Relaxed structures from a DFT study of the gas-phase protolysis ScCl3 + (CH3)3CNH2 → Sc((CH3)3CNH)Cl2 + HCl

They can include metastable forms and fragments. Learned potentials proposed many of the starting structures.

A free molecule (4 C, 2 Cl, 10 H, 1 N and 1 Sc atoms, singlet), relaxed in ωB97X-D3(BJ):
18
pbc="F F F"
Sc -1.316 1.027 -1.682
C 0.906 -1.562 0.062
H 1.048 -1.726 -1.017
H 0.385 -2.442 0.472
H 1.893 -1.495 0.547
C 0.068 -0.3 0.305
C 0.805 0.914 -0.312
H 1.79 1.061 0.149
H 1.02 0.773 -1.394
H 0.266 1.871 -0.132
C -0.119 -0.052 1.808
H 0.849 0.044 2.327
H -0.707 0.863 1.977
H -0.666 -0.894 2.261
N -1.234 -0.403 -0.369
H -1.791 -1.17 -0.019
Cl -0.751 0.527 -3.871
Cl -2.445 2.967 -1.113

The reactants' complex (4 C, 3 Cl, 11 H, 1 N and 1 Sc atoms, singlet), relaxed in ωB97X-D3(BJ):
20
pbc="F F F"
Sc 1.853 -0.761 1.759
Cl 2.755 0.973 2.973
Cl 0.556 -2.25 2.942
Cl 3.164 -1.606 0.063
C -1.767 0.957 -0.513
H -1.618 2.042 -0.388
H -2.482 0.613 0.252
H -2.222 0.789 -1.5
C -0.438 0.203 -0.402
C 0.554 0.696 -1.456
H 1.521 0.18 -1.367
H 0.156 0.504 -2.464
H 0.723 1.782 -1.363
C -0.659 -1.307 -0.513
H 0.296 -1.855 -0.484
H -1.149 -1.546 -1.468
H -1.297 -1.678 0.304
N 0.166 0.473 0.947
H -0.548 0.336 1.663
H 0.435 1.454 1.015
